Relaxed structures from a DFT study of these cases:
- tricarbonyl(2,3-dimethylbutadiene)ruthenium adsorbed on a full inhibitor layer of acetic acid (bound by AcOH + OH* → C2H3O2* + H2O; 3.4 per nm²) on amorphous SiO2 with 4.1 OH per nm²
- the reaction [C2H3O2]* + Ru(dmbd)(CO)3 → [C2H3O2]Ru(dmbd)(CO)2* + CO (Ru(dmbd)(CO)3 = tricarbonyl(2,3-dimethylbutadiene)ruthenium) at a full inhibitor layer of acetic acid (bound by AcOH + OH* → C2H3O2* + H2O; 3.4 per nm²), less one molecule per cell, on amorphous SiO2 with 4.1 OH per nm²
- the reaction O-H* + Ru(dmbd)(CO)3 → O-Ru(CO)3(dmbd·H)* (Ru(dmbd)(CO)3 = tricarbonyl(2,3-dimethylbutadiene)ruthenium) at a full inhibitor layer of acetic acid (bound by AcOH + OH* → C2H3O2* + H2O; 3.4 per nm²), less one molecule per cell, on amorphous SiO2 with 4.1 OH per nm²
- tricarbonyl(2,3-dimethylbutadiene)ruthenium adsorbed on a full inhibitor layer of acetic acid (bound by AcOH + OH* → C2H3O2* + H2O; 3.4 per nm²), less one molecule per cell, on amorphous SiO2 with 4.1 OH per nm²
- the reaction Ru(dmbd)(CO)3 → Ru(dmbd)(CO)2* + CO (Ru(dmbd)(CO)3 = tricarbonyl(2,3-dimethylbutadiene)ruthenium) at a full inhibitor layer of acetic acid (bound by AcOH + OH* → C2H3O2* + H2O; 3.4 per nm²), less one molecule per cell, on amorphous SiO2 with 4.1 OH per nm²
- the reaction [C2H3O2]* + Ru(dmbd)(CO)3 → [C2H3O2]Ru(dmbd)(CO)2* + CO (Ru(dmbd)(CO)3 = tricarbonyl(2,3-dimethylbutadiene)ruthenium) at a full inhibitor layer of acetic acid (bound by AcOH + OH* → C2H3O2* + H2O; 3.4 per nm²) on amorphous SiO2 with 4.1 OH per nm²
- the reaction O-H* + Ru(dmbd)(CO)3 → O-Ru(CO)3(dmbd·H)* (Ru(dmbd)(CO)3 = tricarbonyl(2,3-dimethylbutadiene)ruthenium) at a full inhibitor layer of acetic acid (bound by AcOH + OH* → C2H3O2* + H2O; 3.4 per nm²) on amorphous SiO2 with 4.1 OH per nm²

They can include metastable forms and reference structures, such as a clean host or a free molecule. Learned potentials proposed many of the starting structures, and made any amorphous part.

A slab (C8H20O64Si29), relaxed in r2SCAN+rVV10 with the first 34 atoms held:
121
Lattice="12.0481 0 0 -0.1842 12.0409 0 0 0 27.5" pbc="T T F"
H 6.495 8.504 6
H 1.397 2.37 6.221
H 5.891 4.253 6.189
H 11.44 11.547 6.235
O 0.269 11.591 6.618
O 0.771 2.226 6.933
O 8.161 3.645 7.092
H 10.633 4.226 7.212
Si 6.606 3.958 7.436
Si 6.571 8.685 7.449
Si 0.771 0.764 7.654
O 7.192 10.182 7.743
H 2.94 4.14 7.884
Si 9.444 3.98 8.027
O 5.941 2.668 8.148
O 7.549 7.546 8.092
O 5.076 8.57 8.086
O 2.237 0.405 8.21
O 6.488 5.182 8.481
O 9.145 0.083 8.704
O 11.695 0.874 8.784
O 9.067 5.368 8.81
O 3.884 10.753 8.875
O 9.703 2.679 8.951
Si 7.654 6.183 8.968
Si 7.948 10.878 9
Si 3.326 0.06 9.347
Si 10.2 1.178 9.301
Si 4.285 9.267 9.312
O 8.806 9.659 9.647
O 2.968 8.441 9.835
O 6.863 11.426 10.101
O 5.329 9.28 10.562
O 2.308 11.819 10.685
Si 3.002 4.298 9.327
O 3.011 5.893 9.466
O 4.471 1.164 9.662
Si 5.352 2.522 9.655
O 4.369 3.747 9.988
O 1.791 3.582 10.132
O 7.315 6.462 10.518
Si 2.847 7.023 10.579
O 6.539 2.664 10.758
O 10.339 1.102 10.906
Si 9.2 9.494 11.219
O 1.407 6.774 11.287
O 10.682 10.027 11.5
O 11.743 3.278 11.57
O 4.131 7.039 11.587
Si 1.314 3.311 11.661
O 9.015 7.98 11.738
Si 7.1 11.496 11.713
O 9.048 3.184 11.757
Si 10.459 2.368 11.924
Si 4.974 8.403 11.926
Si 7.598 2.478 11.961
Si 7.679 7.09 11.952
Si 2.007 0.288 12.135
O 7.897 0.897 12.053
O 8.187 10.386 12.094
O 1.973 1.921 12.21
O 0.322 11.819 12.357
O 6.412 7.947 12.519
O 1.756 4.57 12.613
O 5.87 11.284 12.747
Si 1.219 6.105 12.765
Si 11.411 10.62 12.814
O 4.004 9.256 12.892
O 8.005 5.931 13.02
O 2.747 11.609 13.255
O 10.73 1.825 13.412
O 7.046 2.884 13.439
O 11.755 6.062 13.381
O 0.204 9.36 13.377
O 1.954 7.235 13.686
H 5.385 5.187 13.86
O 10.372 11.271 13.892
Si 3.36 10.281 13.971
Si 1.145 8.483 14.362
Si 5.885 11.395 14.39
Si 10.232 0.72 14.479
Si 8.551 5.69 14.515
O 9.192 4.207 14.592
O 8.665 1.058 14.736
Si 7.323 1.944 14.745
H 4.094 6.058 14.744
O 6.098 0.905 14.806
C 5.052 5.554 14.834
Si 11.308 6.48 14.896
O 9.721 6.76 14.905
O 2.265 9.51 14.895
O 7.163 10.508 14.92
O 4.524 10.771 14.96
H 9.628 3.943 15.415
C 6.078 6.474 15.403
O 0.104 7.776 15.405
H 4.954 4.678 15.479
O 1.658 5.029 15.533
O 7.318 5.87 15.565
H 9.403 9.537 15.684
O 5.91 7.604 15.755
O 10.993 0.857 15.899
O 11.52 5.226 15.972
O 7.165 2.834 16.128
C 0.694 4.659 16.157
C 7.611 10.556 16.209
H 8.162 8.545 16.433
H 10.516 1.429 16.517
C 8.649 9.522 16.47
H 0.471 2.619 16.6
O 7.186 11.36 17
O 9.211 2.888 17.059
C 8.008 3.05 17.142
C 0.681 3.544 17.145
H 9.099 9.683 17.445
H 1.664 3.45 17.598
H 11.952 3.678 17.893
H 6.819 4.493 18.116
C 7.307 3.548 18.359
H 6.526 2.841 18.642
H 8.013 3.688 19.171

A slab (C8H20O64Si29), relaxed in r2SCAN+rVV10 with the first 34 atoms held:
121
Lattice="12.0481 0 0 -0.1842 12.0409 0 0 0 27.5" pbc="T T F"
H 6.495 8.504 6
H 1.397 2.37 6.221
H 5.891 4.253 6.189
H 11.44 11.547 6.235
O 0.269 11.591 6.618
O 0.771 2.226 6.933
O 8.161 3.645 7.092
H 10.633 4.226 7.212
Si 6.606 3.958 7.436
Si 6.571 8.685 7.449
Si 0.771 0.764 7.654
O 7.192 10.182 7.743
H 2.94 4.14 7.884
Si 9.444 3.98 8.027
O 5.941 2.668 8.148
O 7.549 7.546 8.092
O 5.076 8.57 8.086
O 2.237 0.405 8.21
O 6.488 5.182 8.481
O 9.145 0.083 8.704
O 11.695 0.874 8.784
O 9.067 5.368 8.81
O 3.884 10.753 8.875
O 9.703 2.679 8.951
Si 7.654 6.183 8.968
Si 7.948 10.878 9
Si 3.326 0.06 9.347
Si 10.2 1.178 9.301
Si 4.285 9.267 9.312
O 8.806 9.659 9.647
O 2.968 8.441 9.835
O 6.863 11.426 10.101
O 5.329 9.28 10.562
O 2.308 11.819 10.685
Si 3.011 4.297 9.329
O 3.016 5.893 9.463
O 4.469 1.164 9.659
Si 5.357 2.516 9.658
O 4.378 3.747 9.989
O 1.802 3.6 10.155
O 7.306 6.46 10.519
Si 2.855 7.022 10.573
O 6.534 2.634 10.772
O 10.339 1.099 10.903
Si 9.2 9.478 11.217
O 1.409 6.788 11.279
O 11.73 3.286 11.545
O 10.682 10.01 11.501
O 4.134 7.035 11.585
O 9.035 3.177 11.742
Si 1.297 3.309 11.669
O 9.014 7.963 11.732
Si 7.105 11.478 11.714
Si 10.45 2.372 11.915
Si 4.976 8.403 11.92
Si 7.601 2.45 11.972
Si 7.674 7.081 11.957
Si 1.998 0.283 12.136
O 7.913 0.871 12.067
O 8.181 10.36 12.092
O 1.957 1.919 12.214
O 0.317 11.805 12.355
O 6.409 7.951 12.522
O 1.712 4.571 12.646
Si 1.178 6.114 12.737
O 5.873 11.255 12.746
Si 11.399 10.614 12.819
O 3.991 9.239 12.888
O 7.988 5.927 13.03
O 2.743 11.602 13.254
O 10.731 1.838 13.396
O 11.718 6.1 13.352
O 0.205 9.35 13.373
O 7.063 2.836 13.455
O 1.931 7.179 13.726
H 5.763 4.827 13.866
O 10.349 11.265 13.88
Si 3.354 10.274 13.965
H 4.976 6.363 14.213
Si 1.129 8.472 14.365
Si 5.904 11.357 14.391
Si 10.305 0.734 14.496
Si 8.538 5.68 14.526
O 9.173 4.206 14.583
C 5.234 5.388 14.633
O 6.159 0.854 14.816
O 8.74 1.067 14.815
Si 7.37 1.916 14.776
H 4.318 4.873 14.911
Si 11.28 6.474 14.889
O 9.7 6.766 14.907
O 2.271 9.482 14.887
O 7.169 10.443 14.917
O 4.532 10.739 14.951
O 0.088 7.767 15.407
H 9.427 3.867 15.474
O 7.376 5.942 15.648
H 9.469 9.64 15.725
O 11.214 0.819 15.809
H 2.161 5.741 15.803
O 11.549 5.194 15.869
C 6.067 5.603 15.858
H 11.484 1.692 16.139
O 7.167 2.817 16.132
C 7.591 10.508 16.221
C 0.543 4.449 16.323
O 0.414 3.261 16.447
H 8.312 8.533 16.437
C 8.701 9.552 16.493
C 1.777 5.214 16.679
O 9.184 3.214 17.035
O 5.651 5.55 16.981
O 7.084 11.258 17.012
H 2.538 4.542 17.065
C 7.998 3.015 17.185
H 1.534 5.978 17.419
H 9.113 9.737 17.48
C 7.281 2.997 18.484
H 6.496 3.754 18.452
H 6.799 2.025 18.607
H 7.973 3.191 19.298

A slab (C17H30O67RuSi29), relaxed in r2SCAN+rVV10 with the first 34 atoms held:
144
Lattice="12.0481 0 0 -0.1842 12.0409 0 0 0 30" pbc="T T F"
H 6.495 8.504 6
H 1.397 2.37 6.221
H 5.891 4.253 6.189
H 11.44 11.547 6.235
O 0.269 11.591 6.618
O 0.771 2.226 6.933
O 8.161 3.645 7.092
H 10.633 4.226 7.212
Si 6.606 3.958 7.436
Si 6.571 8.685 7.449
Si 0.771 0.764 7.654
O 7.192 10.182 7.744
H 2.94 4.14 7.884
Si 9.444 3.98 8.027
O 5.941 2.668 8.148
O 7.549 7.546 8.092
O 5.076 8.57 8.086
O 2.237 0.405 8.21
O 6.488 5.182 8.481
O 9.145 0.083 8.704
O 11.695 0.874 8.784
O 9.067 5.368 8.81
O 3.884 10.753 8.875
O 9.703 2.679 8.951
Si 7.654 6.183 8.968
Si 7.948 10.878 9.001
Si 3.326 0.06 9.346
Si 10.2 1.178 9.301
Si 4.285 9.267 9.312
O 8.806 9.659 9.647
O 2.968 8.441 9.835
O 6.863 11.426 10.101
O 5.329 9.28 10.562
O 2.308 11.819 10.685
Si 2.997 4.297 9.33
O 2.983 5.892 9.477
O 4.469 1.165 9.66
Si 5.352 2.521 9.658
O 4.37 3.75 9.985
O 1.788 3.588 10.142
O 7.325 6.454 10.524
Si 2.839 7.027 10.585
O 6.53 2.643 10.774
O 10.327 1.095 10.904
Si 9.186 9.492 11.225
O 1.402 6.814 11.313
O 10.648 10.071 11.516
O 11.736 3.255 11.564
O 4.133 7.031 11.581
O 9.041 3.178 11.746
Si 1.301 3.313 11.667
O 9.023 7.972 11.743
Si 7.092 11.49 11.713
Si 10.447 2.353 11.937
Si 4.988 8.388 11.913
Si 7.603 2.46 11.97
Si 7.692 7.071 11.965
Si 1.998 0.306 12.12
O 7.903 0.878 12.074
O 8.146 10.353 12.1
O 2.004 1.939 12.208
O 0.297 11.891 12.333
O 6.418 7.934 12.52
O 1.709 4.585 12.622
O 5.848 11.29 12.737
Si 1.171 6.115 12.769
Si 11.396 10.686 12.81
O 4.024 9.226 12.899
O 8.004 5.917 13.044
O 2.742 11.579 13.207
O 0.289 9.441 13.273
O 10.694 1.835 13.423
O 11.708 6.111 13.39
O 7.067 2.854 13.456
O 1.911 7.2 13.75
Si 3.362 10.275 13.939
O 10.401 11.303 13.942
H 5.635 4.741 14.019
H 5.069 6.39 14.216
Si 1.128 8.532 14.307
Si 5.88 11.385 14.378
Si 10.312 0.782 14.597
Si 8.532 5.682 14.552
O 9.202 4.223 14.663
C 5.182 5.433 14.73
O 6.137 0.875 14.827
Si 7.356 1.932 14.776
H 1.225 0.636 14.851
O 8.707 1.067 14.853
Si 11.263 6.571 14.901
O 9.675 6.79 14.926
O 2.288 9.494 14.878
O 7.149 10.459 14.888
O 4.506 10.778 14.947
H 2.795 1.45 14.99
H 4.205 5.076 15.046
H 1.312 2.327 15.342
O 0.007 7.941 15.328
C 1.795 1.355 15.427
H 9.39 3.883 15.567
O 7.365 5.952 15.663
O 1.708 4.646 15.777
O 11.135 1.01 15.901
C 6.059 5.628 15.923
H 9.448 9.854 15.937
H 0.03 11.05 15.903
O 7.103 2.847 16.12
O 11.701 5.496 16.056
H 8.365 8.508 16.211
C 7.414 10.399 16.225
C 0.967 5.327 16.431
C 8.586 9.53 16.524
C 1.985 0.934 16.858
C 0.478 10.887 16.874
O 6.739 10.996 17.026
O 5.697 5.568 17.065
H 4.027 1.482 17.225
C 7.86 3.012 17.226
O 9.047 3.25 17.16
H 2.896 2.83 17.255
H 0.339 9.899 17.295
C 1.614 11.627 17.287
H 1.467 7.127 17.386
C 3.024 1.787 17.549
H 8.803 9.55 17.587
C 1.345 6.076 17.665
Ru 11.916 0.698 17.808
H 3.383 10.608 17.757
H 2.29 5.703 18.053
C 11.757 2.572 18.223
C 10.121 0.248 18.341
C 2.526 11.008 18.309
H 6.247 3.607 18.438
H 0.556 6.026 18.411
H 6.646 1.889 18.532
C 7.072 2.894 18.48
H 2.988 1.727 18.637
O 11.734 3.661 18.556
O 9.066 0.073 18.735
H 2.044 10.183 18.833
H 2.919 11.711 19.039
H 7.703 3.085 19.343
C 0.464 0.396 19.538
O 0.798 0.22 20.621

A slab (C17H30O67RuSi29), relaxed in r2SCAN+rVV10 with the first 34 atoms held:
144
Lattice="12.0481 0 0 -0.1842 12.0409 0 0 0 30" pbc="T T F"
H 6.495 8.504 6
H 1.397 2.37 6.221
H 5.891 4.253 6.189
H 11.44 11.547 6.235
O 0.269 11.591 6.618
O 0.771 2.226 6.933
O 8.161 3.645 7.092
H 10.633 4.226 7.212
Si 6.606 3.958 7.436
Si 6.571 8.685 7.449
Si 0.771 0.764 7.654
O 7.192 10.182 7.744
H 2.94 4.14 7.884
Si 9.444 3.98 8.027
O 5.941 2.668 8.148
O 7.549 7.546 8.092
O 5.076 8.57 8.086
O 2.237 0.405 8.21
O 6.488 5.182 8.481
O 9.145 0.083 8.704
O 11.695 0.874 8.784
O 9.067 5.368 8.81
O 3.884 10.753 8.875
O 9.703 2.679 8.951
Si 7.654 6.183 8.968
Si 7.948 10.878 9.001
Si 3.326 0.06 9.346
Si 10.2 1.178 9.301
Si 4.285 9.267 9.312
O 8.806 9.659 9.647
O 2.968 8.441 9.835
O 6.863 11.426 10.101
O 5.329 9.28 10.562
O 2.308 11.819 10.685
Si 2.998 4.299 9.329
O 2.988 5.894 9.476
O 4.469 1.165 9.661
Si 5.352 2.521 9.657
O 4.369 3.75 9.986
O 1.786 3.594 10.141
O 7.324 6.455 10.524
Si 2.839 7.027 10.585
O 6.531 2.645 10.772
O 10.326 1.095 10.905
Si 9.186 9.493 11.226
O 1.402 6.808 11.312
O 10.648 10.07 11.518
O 11.736 3.256 11.563
O 4.132 7.032 11.583
O 9.042 3.179 11.745
Si 1.301 3.315 11.666
O 9.021 7.973 11.744
Si 7.092 11.491 11.712
Si 10.448 2.354 11.936
Si 4.987 8.39 11.914
Si 7.603 2.463 11.968
Si 7.69 7.071 11.965
Si 1.998 0.307 12.12
O 7.901 0.881 12.074
O 8.148 10.356 12.1
O 2.004 1.939 12.203
O 0.296 11.892 12.332
O 6.417 7.936 12.52
O 1.709 4.583 12.626
O 5.847 11.29 12.735
Si 1.173 6.115 12.771
Si 11.396 10.688 12.811
O 4.023 9.231 12.898
O 8 5.917 13.044
O 2.739 11.583 13.212
O 0.289 9.444 13.275
O 10.693 1.837 13.423
O 11.712 6.109 13.395
O 7.069 2.861 13.454
O 1.914 7.203 13.745
Si 3.362 10.278 13.939
O 10.401 11.305 13.943
H 5.617 4.746 14.04
H 5.078 6.403 14.241
Si 1.131 8.533 14.306
Si 5.879 11.388 14.375
Si 10.31 0.784 14.598
Si 8.531 5.69 14.553
O 9.203 4.233 14.67
H 1.211 0.696 14.825
O 6.132 0.88 14.819
O 8.704 1.069 14.848
Si 7.354 1.936 14.771
C 5.179 5.444 14.755
H 2.77 1.534 14.945
Si 11.26 6.577 14.901
O 9.673 6.804 14.915
O 2.291 9.494 14.878
O 7.147 10.463 14.89
O 4.507 10.781 14.947
H 4.199 5.1 15.078
H 1.278 2.387 15.32
O 0.013 7.941 15.329
C 1.777 1.422 15.396
H 9.381 3.894 15.577
O 7.368 5.965 15.666
O 1.714 4.721 15.793
O 11.127 1.013 15.905
C 6.07 5.62 15.941
H 9.437 9.815 15.923
H 0.064 11.081 15.885
O 7.104 2.849 16.116
O 11.681 5.507 16.069
H 8.324 8.501 16.231
C 7.421 10.414 16.225
C 0.944 5.358 16.458
C 8.575 9.522 16.525
C 1.994 0.999 16.823
C 0.531 10.925 16.848
O 6.765 11.035 17.024
O 5.727 5.531 17.087
H 4.029 1.588 17.167
H 2.871 2.912 17.217
C 7.857 2.992 17.227
O 9.039 3.254 17.169
C 1.657 11.686 17.247
H 0.418 9.933 17.269
C 3.023 1.871 17.505
H 1.464 7.125 17.452
H 8.805 9.553 17.585
C 1.287 6.079 17.72
H 3.452 10.7 17.687
Ru 11.944 0.715 17.8
H 2.199 5.671 18.148
C 11.744 2.582 18.227
C 2.596 11.083 18.254
C 10.171 0.212 18.362
H 0.462 6.055 18.427
H 6.678 1.797 18.498
C 7.072 2.816 18.477
H 6.224 3.503 18.453
H 3.002 1.805 18.593
O 11.7 3.667 18.571
O 9.132 0.001 18.779
H 2.139 10.247 18.783
H 2.988 11.791 18.979
H 7.695 3.002 19.346
C 0.527 0.427 19.519
O 0.876 0.254 20.598

A slab (C8H20O64Si29), relaxed in r2SCAN+rVV10 with the first 34 atoms held:
121
Lattice="12.0481 0 0 -0.1842 12.0409 0 0 0 27.5" pbc="T T F"
H 6.495 8.504 6
H 1.397 2.37 6.221
H 5.891 4.253 6.189
H 11.44 11.547 6.235
O 0.269 11.591 6.618
O 0.771 2.226 6.933
O 8.161 3.645 7.092
H 10.633 4.226 7.212
Si 6.606 3.958 7.436
Si 6.571 8.685 7.449
Si 0.771 0.764 7.654
O 7.192 10.182 7.743
H 2.94 4.14 7.884
Si 9.444 3.98 8.027
O 5.941 2.668 8.148
O 7.549 7.546 8.092
O 5.076 8.57 8.086
O 2.237 0.405 8.21
O 6.488 5.182 8.481
O 9.145 0.083 8.704
O 11.695 0.874 8.784
O 9.067 5.368 8.81
O 3.884 10.753 8.875
O 9.703 2.679 8.951
Si 7.654 6.183 8.968
Si 7.948 10.878 9
Si 3.326 0.06 9.347
Si 10.2 1.178 9.301
Si 4.285 9.267 9.312
O 8.806 9.659 9.647
O 2.968 8.441 9.835
O 6.863 11.426 10.101
O 5.329 9.28 10.562
O 2.308 11.819 10.685
Si 3 4.297 9.327
O 3.006 5.892 9.469
O 4.471 1.164 9.663
Si 5.351 2.522 9.655
O 4.368 3.747 9.988
O 1.789 3.576 10.128
O 7.314 6.459 10.522
Si 2.844 7.023 10.58
O 6.538 2.66 10.759
O 10.339 1.102 10.905
Si 9.201 9.484 11.218
O 1.41 6.778 11.296
O 10.685 10.014 11.494
O 11.742 3.28 11.571
O 4.133 7.039 11.585
Si 1.313 3.312 11.658
O 9.008 7.973 11.743
Si 7.106 11.49 11.712
O 9.047 3.181 11.759
Si 10.46 2.368 11.925
Si 4.971 8.406 11.92
Si 7.599 2.472 11.96
Si 7.67 7.085 11.962
Si 2.005 0.291 12.133
O 7.899 0.891 12.051
O 8.193 10.383 12.095
O 1.97 1.921 12.209
O 0.323 11.815 12.352
O 6.407 7.96 12.522
O 1.763 4.569 12.605
Si 1.228 6.102 12.774
Si 11.417 10.61 12.804
O 5.881 11.27 12.752
O 4 9.257 12.89
O 7.974 5.936 13.047
O 2.75 11.617 13.255
O 10.733 1.818 13.409
O 7.045 2.865 13.441
O 11.762 6.065 13.382
O 0.221 9.357 13.362
O 1.966 7.233 13.692
O 10.376 11.256 13.884
Si 3.354 10.285 13.966
H 5.616 4.771 14.085
H 5.186 6.463 14.249
Si 1.15 8.48 14.359
Si 5.889 11.383 14.393
Si 10.245 0.707 14.473
Si 8.558 5.697 14.53
O 9.203 4.218 14.569
O 8.675 1.039 14.732
Si 7.332 1.927 14.745
O 6.106 0.888 14.814
C 5.223 5.512 14.784
Si 11.307 6.487 14.894
O 9.724 6.783 14.883
O 2.267 9.513 14.894
O 7.151 10.482 14.949
O 4.529 10.752 14.957
H 4.222 5.239 15.111
H 9.511 3.878 15.429
O 0.104 7.786 15.4
O 1.633 5.004 15.471
O 7.438 5.934 15.693
H 9.449 9.58 15.725
O 11.019 0.826 15.886
O 11.52 5.252 15.988
C 6.121 5.654 15.968
O 7.21 2.816 16.127
C 0.688 4.67 16.144
C 7.641 10.574 16.223
H 8.216 8.543 16.411
H 10.591 1.431 16.507
C 8.672 9.532 16.489
H 0.542 2.639 16.649
O 9.276 2.909 16.993
O 7.258 11.414 16.996
O 5.779 5.584 17.113
C 8.069 2.906 17.159
C 0.704 3.588 17.168
H 9.096 9.673 17.479
H 1.686 3.548 17.633
H 11.963 3.716 17.905
H 6.774 3.958 18.429
C 7.385 3.052 18.466
H 6.708 2.208 18.609
H 8.113 3.108 19.269

A slab (C17H30O67RuSi29), relaxed in r2SCAN+rVV10 with the first 34 atoms held:
144
Lattice="12.0481 0 0 -0.1842 12.0409 0 0 0 30" pbc="T T F"
H 6.495 8.504 6
H 1.397 2.37 6.221
H 5.891 4.253 6.189
H 11.44 11.547 6.235
O 0.269 11.591 6.618
O 0.771 2.226 6.933
O 8.161 3.645 7.092
H 10.633 4.226 7.212
Si 6.606 3.958 7.436
Si 6.571 8.685 7.449
Si 0.771 0.764 7.654
O 7.192 10.182 7.744
H 2.94 4.14 7.884
Si 9.444 3.98 8.027
O 5.941 2.668 8.148
O 7.549 7.546 8.092
O 5.076 8.57 8.086
O 2.237 0.405 8.21
O 6.488 5.182 8.481
O 9.145 0.083 8.704
O 11.695 0.874 8.784
O 9.067 5.368 8.81
O 3.884 10.753 8.875
O 9.703 2.679 8.951
Si 7.654 6.183 8.968
Si 7.948 10.878 9.001
Si 3.326 0.06 9.346
Si 10.2 1.178 9.301
Si 4.285 9.267 9.312
O 8.806 9.659 9.647
O 2.968 8.441 9.835
O 6.863 11.426 10.101
O 5.329 9.28 10.562
O 2.308 11.819 10.685
Si 3.004 4.292 9.327
O 3.009 5.887 9.47
O 4.472 1.162 9.661
Si 5.354 2.518 9.657
O 4.372 3.744 9.99
O 1.791 3.566 10.121
O 7.31 6.457 10.521
Si 2.847 7.022 10.577
O 6.537 2.639 10.766
O 10.342 1.1 10.905
Si 9.197 9.479 11.218
O 1.41 6.785 11.288
O 10.68 10.006 11.507
Si 1.303 3.308 11.648
O 11.733 3.284 11.558
O 4.134 7.04 11.584
O 9.012 7.965 11.734
Si 7.106 11.489 11.714
O 9.04 3.179 11.756
Si 10.454 2.37 11.921
Si 4.978 8.403 11.918
Si 7.599 2.46 11.969
Si 7.674 7.079 11.959
Si 1.994 0.284 12.133
O 7.918 0.881 12.063
O 8.176 10.364 12.093
O 1.95 1.914 12.205
O 0.32 11.793 12.371
O 6.412 7.955 12.52
O 1.752 4.57 12.588
Si 1.224 6.102 12.762
Si 11.388 10.61 12.828
O 5.877 11.291 12.757
O 4.015 9.259 12.888
O 7.984 5.934 13.042
O 2.747 11.613 13.252
O 10.731 1.825 13.405
O 7.042 2.85 13.447
O 11.758 6.101 13.367
O 0.172 9.354 13.423
O 1.966 7.23 13.683
O 10.324 11.273 13.872
H 5.204 6.336 14.039
Si 3.363 10.286 13.957
H 5.62 4.642 14.186
Si 1.155 8.471 14.357
Si 5.89 11.396 14.397
Si 10.241 0.734 14.484
Si 8.556 5.693 14.53
O 9.189 4.212 14.572
C 5.215 5.494 14.733
O 6.12 0.89 14.847
O 8.686 1.081 14.799
Si 7.329 1.954 14.782
Si 11.31 6.455 14.897
O 9.734 6.771 14.891
O 2.283 9.494 14.877
O 7.124 10.459 14.949
O 4.521 10.771 14.96
H 4.202 5.292 15.071
H 9.478 3.874 15.445
O 1.644 4.933 15.401
O 0.137 7.753 15.434
O 7.42 5.949 15.671
O 11.106 0.878 15.833
H 9.157 9.117 15.847
O 11.532 5.178 15.919
C 6.071 5.843 15.905
O 7.128 2.881 16.128
C 0.703 4.596 16.078
C 7.556 10.453 16.248
H 0.882 11.385 16.242
H 7.704 8.349 16.448
C 8.339 9.23 16.56
H 10.645 0.899 16.686
H 0.259 2.635 16.668
O 9.168 3.147 17.026
O 5.671 6.059 17.014
H 2.461 11.029 16.976
O 7.307 11.356 17.007
C 0.699 3.532 17.114
H 10.896 10.499 17.114
C 7.961 3.142 17.16
C 1.424 11.283 17.18
H 1.718 3.325 17.426
H 8.725 9.274 17.573
H 1.593 0.23 17.654
Ru 0.298 8.099 17.92
H 0.074 3.823 17.956
C 11.377 10.068 17.987
C 1.57 6.732 18.149
C 0.742 10.319 18.102
C 10.819 7.033 18.187
H 6.728 4.417 18.283
H 3.481 9.831 18.33
C 7.24 3.46 18.417
O 2.358 5.938 18.426
C 9.777 0.694 18.539
O 9.907 6.422 18.543
H 6.477 2.708 18.614
H 10.752 10.065 18.875
C 1.456 9.584 19.075
H 7.946 3.537 19.239
C 2.941 9.67 19.263
O 9.242 0.698 19.528
H 3.318 8.754 19.718
C 0.635 8.701 19.89
H 3.189 10.497 19.937
H 11.78 9.097 20.349
H 1.173 8.023 20.546
